Relaxed point defects in LuTa3O9 (P21/m)

Each is one defect in a periodic cell, named by the atoms that it adds and removes. Nearby atoms may have rearranged, and its site needn't be the most stable one. Unless it was free, the lattice is the bulk crystal's, which may come from another functional.

Zr in place of one Ta atom (Lu8O72Ta23Zr, charge +1), loosely relaxed in r2SCAN:
104
Lattice="-0.3617 7.4065 8.2106 0.3617 7.4065 -8.2106 -10.3833 7.4065 0.0001" pbc="T T T"
O -8.196 14.321 -7.22
O -5.664 10.604 -6.429
O -0.413 7.922 -6.346
Ta -2.16 7.377 -5.701
Ta -7.381 11.164 -5.715
Ta -2.212 11.184 -5.706
Ta -7.321 14.737 -5.654
O -2.781 9.276 -5.625
O -6.612 12.934 -5.301
Lu -4.821 9.246 -4.638
Lu -10.005 16.664 -4.619
O -3.658 7.089 -4.375
O -8.861 11.436 -4.354
O -3.661 11.486 -4.349
O -8.828 14.445 -4.345
O -1.146 7.766 -3.803
O -6.352 10.745 -3.816
O -1.154 10.8 -3.83
O -6.301 15.131 -3.786
Lu -0.011 5.555 -3.561
Lu -5.187 12.957 -3.515
O -3.366 9.284 -2.858
O -8.549 16.641 -2.851
O -8.546 9.238 -2.833
O -2.065 5.588 -2.596
Ta -2.641 7.489 -2.479
Ta -7.819 11.039 -2.477
Ta -2.617 11.067 -2.476
O -7.236 12.945 -2.537
O -1.995 13.015 -2.477
Ta -7.808 14.859 -2.466
O -4.37 6.926 -1.774
O -4.35 11.631 -1.774
O -9.552 14.278 -1.76
O -9.546 18.973 -1.77
O -9.587 11.552 -1.746
O -4.278 14.347 -1.743
O -1.651 7.832 -0.953
O -6.869 7.85 -0.965
O -1.644 10.578 -0.993
O -6.849 10.673 -0.958
O -6.825 15.237 -0.957
O -6.874 18.064 -0.955
O -1.882 3.449 -0.911
O -0.216 1.652 -0.822
O -4.625 9.262 -0.183
O -9.748 16.636 -0.197
O -4.619 16.69 -0.186
Ta -5.202 3.722 -0.003
Ta -0.18 3.817 -0.034
Ta -5.198 7.414 -0.002
Ta -5.176 11.115 0.009
Ta -5.152 14.833 0.029
Ta -10.346 14.867 -0.019
Ta -10.381 18.476 -0.012
Zr -10.303 21.962 0.103
O -5.765 5.568 0.201
O -0.623 5.564 0.213
O -0.754 12.818 0.183
O -5.708 12.977 0.2
O -8.814 11.277 0.898
O -3.44 14.421 0.942
O -3.567 4.176 1.01
O -3.525 6.973 0.991
O -3.5 11.539 0.966
O -8.73 14.304 0.967
O -8.746 18.969 0.993
O -0.86 3.178 1.741
O -5.967 7.913 1.831
O -0.8 7.907 1.769
O -6.03 10.614 1.769
O -0.804 10.565 1.791
O -5.998 15.303 1.792
Ta -7.784 11.135 2.448
Ta -2.514 7.367 2.471
Ta -2.522 11.174 2.481
Ta -7.753 14.745 2.477
O -8.316 9.22 2.601
O -3.127 9.26 2.58
O -8.329 16.658 2.555
O -7.057 12.931 2.814
O -1.808 5.565 2.867
O -1.806 12.968 2.871
Lu -5.174 9.292 3.556
Lu -10.348 16.681 3.597
O -9.232 11.43 3.811
O -4.048 11.467 3.799
O -9.215 14.474 3.815
O -3.948 7.082 3.929
O -6.729 10.748 4.343
O -1.476 7.766 4.371
O -1.53 10.786 4.394
O -6.701 15.112 4.353
Lu -0.353 5.545 4.639
Lu -5.584 12.982 4.594
O -3.74 9.283 5.343
O -7.578 12.933 5.625
Ta -2.968 7.511 5.672
Ta -8.163 11.034 5.716
Ta -3.066 11.108 5.677
Ta -8.186 14.836 5.716
O -4.802 11.64 6.387
O -9.871 14.201 6.379
O -1.828 8.274 7.17

Zr in place of one Ta atom (Lu8O72Ta23Zr, charge +3), loosely relaxed in r2SCAN:
104
Lattice="-0.3617 7.4065 8.2106 0.3617 7.4065 -8.2106 -10.3833 7.4065 0.0001" pbc="T T T"
O -8.345 14.221 -7.171
O -5.653 10.601 -6.425
O -0.418 7.962 -6.328
Ta -7.386 11.17 -5.73
Ta -2.179 11.183 -5.713
Ta -7.374 14.746 -5.699
O -2.788 9.245 -5.648
Ta -2.07 7.421 -5.515
O -6.646 12.947 -5.346
Lu -4.811 9.259 -4.632
Lu -9.958 16.725 -4.612
O -3.642 7.052 -4.364
O -8.854 11.421 -4.377
O -3.643 11.436 -4.349
O -8.854 14.473 -4.349
O -1.137 7.748 -3.799
O -6.353 10.769 -3.837
O -1.141 10.778 -3.824
O -6.343 15.14 -3.821
Lu 0.009 5.5 -3.572
Lu -5.24 12.891 -3.574
O -8.559 9.242 -2.863
O -3.31 9.244 -2.836
O -8.55 16.663 -2.841
O -7.251 12.95 -2.561
O -2.022 12.978 -2.567
O -2.024 5.55 -2.547
Ta -7.829 11.028 -2.474
Ta -2.62 11.042 -2.476
Ta -7.846 14.85 -2.539
Ta -2.65 7.441 -2.391
O -4.372 6.898 -1.768
O -9.561 11.618 -1.776
O -4.344 11.599 -1.784
O -9.564 14.255 -1.781
O -4.409 14.324 -1.817
O -9.54 18.999 -1.706
O -1.616 3.159 -0.998
O -6.885 7.834 -0.956
O -6.844 10.694 -0.955
O -6.913 15.273 -0.958
O -1.611 7.882 -0.939
O -1.59 10.805 -0.928
O -6.844 18.064 -0.949
O -1.86 15.227 -0.838
O -4.612 9.25 -0.187
O -9.618 9.349 -0.227
O -9.622 16.519 -0.244
O -4.59 16.646 -0.168
O -2.265 13.973 -0.084
Ta -5.31 14.86 -0.071
Ta -5.166 3.695 0.011
Ta -5.231 7.409 0.023
Zr -10.229 7.599 0.035
Ta -10.379 11.108 0.002
Ta -5.171 11.093 0.008
Ta -10.358 14.635 -0.005
Ta -10.241 18.172 -0.035
O -5.723 5.544 0.203
O -0.669 5.511 0.195
O -5.643 12.984 0.219
O -3.272 14.37 0.833
O -3.508 6.97 0.939
O -3.498 4.134 0.975
O -3.487 11.545 0.962
O -8.738 11.593 0.986
O -8.71 14.31 0.986
O -8.812 18.998 0.996
O -0.783 7.903 1.743
O -0.808 10.593 1.712
O -0.813 3.2 1.77
O -6.007 7.907 1.797
O -6.007 10.614 1.783
O -5.951 15.275 1.781
Ta -2.507 7.364 2.41
Ta -7.743 11.178 2.482
Ta -2.539 11.159 2.485
Ta -7.723 14.745 2.504
O -8.312 16.654 2.531
O -3.124 9.245 2.565
O -8.318 9.255 2.55
O -1.777 12.962 2.805
O -1.814 5.568 2.862
O -6.995 12.953 2.868
Lu -5.187 9.287 3.54
Lu -10.341 16.661 3.577
O -4.03 7.039 3.821
O -4.006 11.445 3.829
O -9.211 14.469 3.818
O -9.21 11.435 3.851
O -1.518 7.768 4.381
O -6.697 10.764 4.384
O -1.496 10.78 4.359
O -6.708 15.144 4.372
Lu -0.355 5.55 4.641
Lu -5.548 12.949 4.646
O -3.711 9.252 5.332
Ta -3.105 7.406 5.528
O -7.593 12.95 5.648
Ta -2.978 11.039 5.723
Ta -8.148 11.051 5.732
Ta -8.196 14.846 5.714
O -4.702 11.594 6.432
O -9.946 14.272 6.398

Zr in place of one Ta atom (Lu8O72Ta23Zr, atomic moments summing to 0.8 μB), loosely relaxed in r2SCAN:
104
Lattice="-0.3617 7.4065 8.2106 0.3617 7.4065 -8.2106 -10.3833 7.4065 0.0001" pbc="T T T"
O -8.293 14.355 -7.24
O -5.653 10.608 -6.425
O -0.462 7.941 -6.339
Ta -2.182 7.356 -5.702
Ta -7.387 11.168 -5.717
Ta -2.212 11.161 -5.719
Ta -7.384 14.744 -5.712
O -2.797 9.26 -5.633
O -6.641 12.954 -5.331
Lu -4.831 9.248 -4.639
Lu -10.012 16.656 -4.632
O -3.67 7.067 -4.361
O -8.864 11.451 -4.375
O -3.675 11.452 -4.374
O -8.857 14.465 -4.36
O -1.162 7.742 -3.797
O -6.362 10.762 -3.825
O -1.161 10.765 -3.84
O -6.337 15.15 -3.811
Lu -0.012 5.563 -3.554
Lu -5.199 12.961 -3.554
O -8.573 9.256 -2.873
O -3.378 9.255 -2.86
O -8.556 16.658 -2.857
O -7.242 12.955 -2.559
O -2.038 12.954 -2.552
O -2.054 5.548 -2.548
Ta -2.647 7.462 -2.47
Ta -7.843 11.043 -2.479
Ta -2.628 11.042 -2.485
Ta -7.808 14.867 -2.477
O -4.383 6.899 -1.782
O -4.362 11.605 -1.78
O -9.569 11.651 -1.773
O -9.56 14.323 -1.77
O -4.359 14.306 -1.784
O -9.559 19.004 -1.771
O -1.618 3.239 -0.987
O -6.875 7.841 -0.979
O -1.663 7.858 -0.96
O -1.648 10.604 -0.991
O -6.864 10.672 -0.966
O -6.848 15.242 -0.954
O -6.861 18.069 -0.968
O -9.72 9.332 -0.273
O -4.639 9.253 -0.194
O -9.757 16.666 -0.186
O -4.626 16.664 -0.189
Ta -0.061 3.866 0.023
Ta -5.217 7.408 0
Ta -5.189 11.108 -0.004
Ta -0.007 11.112 0.004
Zr -0.05 14.687 0.016
Ta -5.16 14.808 0
Ta -10.358 14.893 -0.012
Ta -5.194 18.514 0.001
O -5.758 5.548 0.194
O -0.638 5.615 0.213
O -0.72 12.846 0.233
O -5.74 12.958 0.198
O -3.516 4.14 0.958
O -3.53 6.969 0.95
O -8.734 11.497 0.955
O -3.517 11.537 0.967
O -8.726 14.34 0.962
O -3.492 14.376 0.97
O -8.729 18.968 0.977
O -0.827 3.225 1.764
O -6.01 7.906 1.792
O -0.822 7.914 1.774
O -6.014 10.604 1.784
O -0.814 10.574 1.792
O -6.001 15.306 1.782
Ta -2.562 7.346 2.468
Ta -7.743 11.152 2.492
Ta -2.545 11.165 2.484
Ta -7.74 14.747 2.471
O -8.33 16.66 2.55
O -8.335 9.252 2.575
O -3.142 9.257 2.562
O -1.833 5.551 2.854
O -7.017 12.949 2.852
O -1.819 12.957 2.881
Lu -5.177 9.247 3.559
Lu -10.374 16.652 3.56
O -4.038 7.064 3.816
O -9.225 11.445 3.833
O -4.02 11.449 3.84
O -9.221 14.47 3.801
O -1.523 7.738 4.352
O -6.717 10.761 4.365
O -1.52 10.761 4.379
O -6.719 15.137 4.361
Lu -0.374 5.553 4.623
Lu -5.561 12.963 4.644
O -3.744 9.258 5.333
O -7.591 12.95 5.636
Ta -2.985 7.468 5.709
Ta -8.188 11.048 5.724
Ta -2.996 11.038 5.714
Ta -8.21 14.857 5.711
O -9.923 14.255 6.345
O -4.727 11.602 6.426
O -2.04 7.957 7.186

Zr in place of one Ta atom (Lu8O72Ta23Zr, charge +2, atomic moments summing to 0.9 μB), loosely relaxed in r2SCAN:
104
Lattice="-0.3617 7.4065 8.2106 0.3617 7.4065 -8.2106 -10.3833 7.4065 0.0001" pbc="T T T"
Ta -4.834 11.11 -8.192
O -8.197 14.343 -7.229
O -0.421 7.961 -6.371
O -5.663 10.608 -6.412
Ta -2.166 7.37 -5.705
Ta -7.395 11.162 -5.704
Ta -2.214 11.173 -5.698
Ta -7.32 14.754 -5.663
O -2.776 9.269 -5.625
O -6.635 12.94 -5.306
Lu -4.821 9.246 -4.634
Lu -9.995 16.667 -4.616
O -3.647 7.073 -4.374
O -3.667 11.461 -4.353
O -8.829 14.462 -4.351
O -8.862 11.432 -4.335
O -1.143 7.747 -3.81
O -6.356 10.757 -3.795
O -1.153 10.789 -3.83
O -6.306 15.143 -3.794
Lu -0.005 5.56 -3.562
Lu -5.242 12.886 -3.531
O -3.36 9.262 -2.858
O -8.565 9.244 -2.799
O -8.55 16.654 -2.842
O -2.037 5.563 -2.545
Ta -2.629 7.468 -2.474
Ta -2.62 11.034 -2.47
O -7.258 12.947 -2.531
O -2.016 12.98 -2.503
Ta -7.788 14.871 -2.474
Ta -7.83 11.036 -2.445
O -4.362 6.915 -1.779
O -4.348 11.605 -1.767
O -9.548 14.298 -1.757
O -4.347 14.308 -1.774
O -9.55 19.016 -1.753
O -9.585 11.574 -1.695
O -6.854 7.86 -0.962
O -1.619 7.884 -0.975
O -1.631 10.593 -0.978
O -6.863 18.077 -0.95
O -1.693 3.331 -0.919
O -6.853 10.675 -0.935
O -6.832 15.245 -0.95
O -4.617 9.263 -0.176
O -9.674 16.695 -0.209
O -4.616 16.676 -0.184
Ta -10.304 14.962 -0.055
Ta -5.192 7.409 0.004
Ta -5.167 11.107 0.018
Ta 0 11.096 0.008
Ta -5.169 14.822 0.047
Ta -0.14 4.015 0.054
Zr -10.316 21.96 0.132
O -5.741 5.563 0.206
O -0.755 12.843 0.217
O -5.708 12.971 0.211
O -0.704 5.687 0.269
O -3.489 6.979 0.939
O -8.783 11.4 0.936
O -3.441 14.418 0.937
O -3.53 4.159 0.992
O -3.5 11.542 0.989
O -8.738 14.322 0.965
O -8.751 18.997 1.007
O -0.831 3.215 1.736
O -5.961 7.912 1.824
O -0.779 7.958 1.751
O -6.016 10.618 1.794
O -0.799 10.577 1.791
O -6.003 15.306 1.795
Ta -2.471 7.373 2.409
Ta -7.76 11.155 2.483
Ta -2.521 11.17 2.499
Ta -7.761 14.744 2.48
O -8.317 9.241 2.585
O -3.124 9.25 2.584
O -8.334 16.661 2.567
O -7.039 12.949 2.842
O -1.817 5.566 2.862
O -1.793 12.968 2.871
Lu -5.175 9.307 3.545
Lu -10.355 16.674 3.622
O -4.017 7.039 3.835
O -9.226 11.441 3.833
O -4.015 11.454 3.847
O -9.214 14.481 3.825
O -1.512 7.738 4.348
O -6.722 10.767 4.363
O -1.517 10.78 4.398
O -6.704 15.133 4.367
Lu -0.361 5.557 4.645
Lu -5.559 12.968 4.632
O -3.715 9.261 5.353
Ta -3.113 7.401 5.518
O -7.577 12.947 5.646
Ta -8.175 11.045 5.735
Ta -3.018 11.068 5.719
Ta -8.161 14.847 5.722
O -4.739 11.617 6.425
O -9.886 14.247 6.399
O -0.827 8.805 6.89
O -1.959 8.046 7.174

Zr in place of one Ta atom (Lu16O144Ta47Zr, charge -1), loosely relaxed in r2SCAN:
208
Lattice="0 14.8129 0 -10.0215 7.4065 -8.2105 -10.745 7.4065 8.2107" pbc="T T T"
O -10.846 10.622 -6.424
O -10.842 15.31 -6.416
O -10.84 17.993 -6.409
O -10.848 7.947 -6.329
Ta -7.387 7.343 -5.716
Ta -12.576 11.169 -5.724
Ta -7.393 11.171 -5.722
Ta -12.574 14.756 -5.722
Ta -7.39 14.751 -5.72
Ta -12.566 18.576 -5.721
Ta -7.389 18.581 -5.721
Ta -12.562 22.171 -5.709
O -7.973 9.26 -5.642
O -13.165 16.665 -5.638
O -7.965 16.665 -5.63
O -13.176 24.078 -5.635
O -6.637 5.55 -5.326
O -11.846 12.962 -5.334
O -6.646 12.962 -5.336
O -11.843 20.367 -5.326
Lu -10.013 9.256 -4.636
Lu -10.01 16.663 -4.646
O -8.854 7.065 -4.358
O -14.055 11.454 -4.373
O -8.862 11.451 -4.371
O -14.054 14.473 -4.375
O -8.865 14.472 -4.374
O -14.052 18.853 -4.376
O -8.862 18.861 -4.374
O -14.053 21.885 -4.364
O -6.334 7.748 -3.806
O -11.543 10.768 -3.828
O -6.347 10.771 -3.825
O -11.542 15.154 -3.824
O -6.35 15.155 -3.826
O -11.541 18.174 -3.821
O -6.348 18.17 -3.825
O -11.545 22.56 -3.796
Lu -5.2 5.556 -3.559
Lu -15.585 12.964 -3.567
Lu -10.393 12.963 -3.565
Lu -5.199 12.962 -3.564
Lu -15.582 20.367 -3.566
Lu -10.392 20.375 -3.556
O -8.557 9.259 -2.854
O -13.761 16.664 -2.861
O -8.564 16.664 -2.859
O -13.762 24.073 -2.855
O -7.238 5.553 -2.553
O -12.433 12.963 -2.561
O -7.238 12.962 -2.559
O -12.436 20.367 -2.553
Ta -7.817 7.466 -2.481
Ta -13.022 11.051 -2.488
Ta -7.822 11.051 -2.483
Ta -13.025 14.872 -2.484
Ta -7.819 14.874 -2.48
Ta -13.023 18.457 -2.485
Ta -7.823 18.456 -2.487
Ta -13.028 22.278 -2.476
O -4.369 4.203 -1.785
O -9.56 6.907 -1.78
O -4.366 6.905 -1.784
O -14.756 11.612 -1.783
O -9.561 11.611 -1.783
O -4.365 11.608 -1.784
O -14.758 14.313 -1.783
O -9.56 14.313 -1.783
O -4.375 14.309 -1.79
O -14.759 19.016 -1.784
O -9.562 19.017 -1.783
O -14.766 21.715 -1.781
O -1.671 3.282 -0.968
O -1.675 7.845 -0.971
O -6.857 7.85 -0.956
O -1.669 10.629 -0.984
O -12.052 10.668 -0.969
O -6.856 10.67 -0.962
O -17.256 15.249 -0.978
O -12.053 15.256 -0.966
O -6.855 15.251 -0.96
O -1.739 15.326 -0.993
O -17.252 18.078 -0.972
O -12.054 18.072 -0.966
O -6.862 18.073 -0.963
O -17.25 22.663 -0.97
O -12.058 22.662 -0.957
O -17.243 25.479 -0.97
O -9.821 9.259 -0.191
O -4.621 9.259 -0.193
O -20.13 16.744 -0.213
O -15.023 16.664 -0.194
O -9.819 16.664 -0.19
O -4.628 16.666 -0.192
O -20.202 24.057 -0.191
O -15.015 24.07 -0.19
Ta -5.189 3.703 -0.001
Ta -10.383 7.406 0
Ta -5.182 7.407 -0.002
Ta 0 7.405 0
Ta -10.383 11.11 -0.001
Ta -5.181 11.11 0.001
Ta -0.012 11.119 0.002
Ta -15.597 14.815 0
Ta -10.383 14.813 0
Ta -5.17 14.81 0
Zr -0.001 14.811 0
Ta -20.754 18.504 -0.003
Ta -15.585 18.515 -0.001
Ta -10.384 18.516 0
Ta -15.585 22.219 0.002
Ta -15.578 25.923 0.001
O -5.752 5.555 0.19
O -0.565 5.568 0.191
O -0.636 12.88 0.213
O -16.139 12.96 0.192
O -10.948 12.961 0.19
O -5.744 12.961 0.193
O -16.145 20.367 0.193
O -10.946 20.366 0.19
O -3.524 4.147 0.97
O -8.709 6.964 0.956
O -3.517 6.962 0.97
O -3.515 11.548 0.971
O -13.904 11.553 0.963
O -8.713 11.554 0.965
O -19.027 14.3 0.992
O -13.912 14.374 0.96
O -8.713 14.369 0.966
O -3.51 14.377 0.978
O -19.098 18.996 0.983
O -13.91 18.956 0.962
O -8.715 18.957 0.969
O -19.091 21.78 0.971
O -13.91 21.775 0.956
O -19.096 26.343 0.968
O -6.001 7.911 1.781
O -11.205 10.609 1.783
O -6.008 10.61 1.783
O -16.391 15.317 1.79
O -11.207 15.313 1.782
O -6.009 15.312 1.783
O -16.402 18.017 1.783
O -11.206 18.015 1.783
O -6.011 18.014 1.783
O -16.401 22.72 1.784
O -11.207 22.718 1.779
O -16.398 25.423 1.785
Ta -7.739 7.347 2.476
Ta -12.943 11.169 2.486
Ta -7.744 11.168 2.485
Ta -12.948 14.751 2.48
Ta -7.742 14.754 2.483
Ta -12.945 18.574 2.483
Ta -7.745 18.574 2.487
Ta -12.949 22.159 2.481
O -8.33 9.259 2.552
O -13.528 16.663 2.559
O -8.334 16.663 2.56
O -13.529 24.073 2.552
O -7.005 5.552 2.855
O -12.202 12.962 2.859
O -7.006 12.961 2.861
O -12.21 20.367 2.854
Lu -10.375 9.251 3.556
Lu -5.185 9.258 3.566
Lu -15.568 16.664 3.563
Lu -10.373 16.663 3.564
Lu -5.182 16.662 3.567
Lu -15.567 24.07 3.559
O -9.222 7.065 3.796
O -14.419 11.456 3.824
O -9.226 11.451 3.821
O -14.417 14.471 3.825
O -9.225 14.471 3.824
O -14.42 18.854 3.825
O -9.224 18.858 3.828
O -14.433 21.877 3.805
O -6.714 7.74 4.363
O -11.905 10.764 4.374
O -6.715 10.772 4.375
O -11.902 15.154 4.374
O -6.713 15.152 4.375
O -11.905 18.174 4.37
O -6.712 18.171 4.373
O -11.913 22.56 4.357
Lu -10.757 12.962 4.646
Lu -10.754 20.369 4.636
O -8.924 9.258 5.326
O -14.121 16.664 5.336
O -8.92 16.664 5.334
O -14.13 24.076 5.325
O -7.591 5.548 5.634
O -12.802 12.961 5.63
O -7.601 12.96 5.637
O -12.794 20.365 5.642
Ta -8.205 7.455 5.708
Ta -13.378 11.044 5.72
Ta -8.2 11.049 5.72
Ta -13.377 14.874 5.72
Ta -8.193 14.87 5.721
Ta -13.374 18.455 5.722
Ta -8.19 18.457 5.723
Ta -13.38 22.283 5.716
O -9.918 21.678 6.328
O -9.926 11.631 6.409
O -9.925 14.315 6.416
O -9.92 19.003 6.424

One O vacancy (Lu8O71Ta24, charge +2), loosely relaxed in r2SCAN:
103
Lattice="-0.3617 7.4065 8.2106 0.3617 7.4065 -8.2106 -10.3833 7.4065 0.0001" pbc="T T T"
O -8.399 14.306 -7.223
O -0.449 7.938 -6.452
O -5.653 10.612 -6.428
Ta -2.18 7.351 -5.723
Ta -7.383 11.161 -5.735
Ta -2.182 11.166 -5.724
Ta -7.397 14.752 -5.721
O -2.766 9.259 -5.637
O -6.677 12.955 -5.36
Lu -4.81 9.257 -4.647
Lu -10 16.667 -4.613
O -3.645 7.069 -4.361
O -8.867 11.449 -4.393
O -3.646 11.448 -4.361
O -8.867 14.488 -4.357
O -1.141 7.734 -3.838
O -6.356 10.771 -3.849
O -1.142 10.784 -3.838
O -6.359 15.155 -3.835
Lu -0.009 5.551 -3.587
Lu -5.199 12.955 -3.566
O -8.581 9.259 -2.862
O -3.341 9.259 -2.853
O -8.592 16.665 -2.796
O -7.251 12.961 -2.571
O -2.022 5.557 -2.536
Ta -2.617 7.47 -2.491
Ta -7.824 11.05 -2.501
Ta -2.616 11.048 -2.491
O -2.022 12.961 -2.536
Ta -7.814 14.868 -2.479
O -4.342 6.914 -1.781
O -9.561 11.621 -1.757
O -4.342 11.605 -1.781
O -4.351 14.314 -1.789
O -9.552 14.319 -1.705
O -9.552 19.012 -1.704
O -1.623 3.215 -0.988
O -6.861 7.842 -0.98
O -1.555 7.923 -1.005
O -1.555 10.595 -1.005
O -6.86 10.675 -0.98
O -6.848 15.258 -0.967
O -6.848 18.072 -0.968
O -9.666 9.259 -0.203
O -4.634 9.259 -0.184
O -4.616 16.665 -0.189
Ta -5.174 3.704 -0.004
Ta -0.124 7.108 0.027
Ta -5.195 7.407 -0.002
Ta -10.35 7.509 -0.011
Ta -10.349 11.01 -0.009
Ta -5.194 11.111 -0.003
Ta -0.123 11.408 0.029
Ta -5.172 14.812 -0.003
O -0.742 5.448 0.229
O -5.746 5.553 0.186
O -5.746 12.964 0.187
O -0.742 13.069 0.23
O -8.775 14.53 0.919
O -8.775 18.802 0.921
O -3.509 4.143 0.97
O -3.508 6.973 0.955
O -3.507 11.544 0.956
O -8.761 11.618 0.989
O -3.508 14.374 0.97
O -0.821 7.916 1.71
O -0.82 10.6 1.711
O -0.811 3.174 1.758
O -6.028 7.9 1.782
O -6.027 10.617 1.783
O -6.014 15.311 1.782
Ta -2.57 7.35 2.493
O -8.348 9.259 2.548
Ta -7.757 11.172 2.491
Ta -2.57 11.168 2.494
Ta -7.746 14.763 2.474
O -3.131 9.259 2.565
O -8.323 16.665 2.587
O -1.801 5.56 2.848
O -1.8 12.957 2.849
O -7.039 12.969 2.85
Lu -5.188 9.257 3.561
Lu -10.368 16.664 3.561
O -4.026 7.059 3.829
O -4.026 11.46 3.829
O -9.229 14.475 3.816
O -9.228 11.437 3.854
O -1.512 7.741 4.359
O -6.721 10.768 4.375
O -1.511 10.776 4.359
O -6.719 15.152 4.362
Lu -0.372 5.56 4.622
Lu -5.563 12.971 4.647
O -3.716 9.259 5.335
O -7.614 12.963 5.64
Ta -2.984 7.47 5.718
Ta -2.984 11.048 5.72
Ta -8.178 11.057 5.731
Ta -8.187 14.874 5.709
O -4.712 11.611 6.422
O -9.924 14.303 6.453
O -1.986 7.896 7.223

One Lu vacancy (Lu7O72Ta24, charge -3), loosely relaxed in r2SCAN:
103
Lattice="-0.3617 7.4065 8.2106 0.3617 7.4065 -8.2106 -10.3833 7.4065 0.0001" pbc="T T T"
O -8.371 14.391 -7.226
O -0.541 7.854 -6.589
O -5.663 10.586 -6.43
Ta -2.118 7.393 -5.658
Ta -2.117 11.12 -5.656
Ta -7.385 11.181 -5.727
Ta -7.45 14.773 -5.665
O -2.793 9.257 -5.605
O -6.618 12.946 -5.37
Lu -4.825 9.256 -4.652
O -3.723 7.072 -4.362
O -8.868 11.437 -4.393
O -3.724 11.442 -4.36
O -8.767 14.298 -4.326
O -1.226 7.607 -3.818
O -6.366 10.747 -3.843
O -1.227 10.906 -3.818
O -6.303 15.109 -3.816
Lu -0.028 5.575 -3.562
Lu -5.208 12.956 -3.571
O -8.568 9.257 -2.879
O -3.383 9.257 -2.852
O -8.382 16.664 -2.787
O -2.08 5.523 -2.536
Ta -2.66 7.455 -2.501
Ta -7.826 11.059 -2.496
Ta -2.661 11.06 -2.501
O -7.193 12.923 -2.532
O -2.08 12.992 -2.535
Ta -7.824 14.882 -2.493
O -4.399 6.894 -1.78
O -9.563 11.627 -1.832
O -4.399 11.621 -1.78
O -9.559 14.324 -1.788
O -4.362 14.32 -1.77
O -9.559 19.004 -1.788
O -1.652 3.231 -1.022
O -1.681 7.845 -0.971
O -6.88 7.868 -0.961
O -6.88 10.647 -0.961
O -1.681 10.669 -0.971
O -6.846 15.192 -0.945
O -6.845 18.136 -0.944
O -9.775 9.258 -0.264
O -4.636 9.258 -0.189
O -9.807 16.665 -0.21
O -4.612 16.663 -0.192
Ta -5.156 3.708 0.027
Ta -10.376 7.428 -0.016
Ta -5.224 7.408 0.02
Ta -0.009 7.417 -0.025
Ta -10.379 11.098 -0.016
Ta -5.225 11.108 0.023
Ta -0.013 11.107 -0.024
Ta -5.158 14.807 0.024
O -0.537 5.561 0.122
O -0.536 12.956 0.122
O -5.748 5.556 0.196
O -5.748 12.959 0.197
O -3.514 6.971 0.944
O -3.514 11.543 0.946
O -8.734 11.529 0.986
O -8.733 14.368 0.971
O -8.733 18.958 0.972
O -3.554 4.141 1.062
O -3.553 14.375 1.059
O -0.905 3.253 1.622
O -6.001 7.863 1.789
O -0.828 7.916 1.767
O -0.828 10.598 1.768
O -6.001 10.65 1.79
O -6.025 15.334 1.779
Ta -2.56 7.341 2.473
Ta -7.813 11.147 2.547
Ta -2.561 11.171 2.474
Ta -7.746 14.739 2.484
O -8.339 16.663 2.548
O -8.137 9.256 2.62
O -3.162 9.256 2.552
O -1.805 5.572 2.84
O -1.806 12.941 2.841
O -6.979 12.974 2.841
Lu -5.23 9.255 3.52
Lu -10.358 16.661 3.552
O -4.027 7.051 3.816
O -4.027 11.463 3.817
O -9.231 14.481 3.818
O -9.13 11.623 3.886
O -1.525 7.762 4.359
O -6.665 10.811 4.394
O -1.525 10.751 4.358
O -6.727 15.173 4.368
Lu -0.392 5.532 4.647
Lu -5.57 12.967 4.64
O -3.78 9.257 5.31
Ta -3.01 7.475 5.699
Ta -8.185 11.039 5.719
Ta -3.011 11.039 5.699
O -7.555 12.998 5.679
Ta -8.188 14.862 5.714
O -4.723 11.601 6.442
O -9.925 14.294 6.378
O -2.014 7.876 7.189
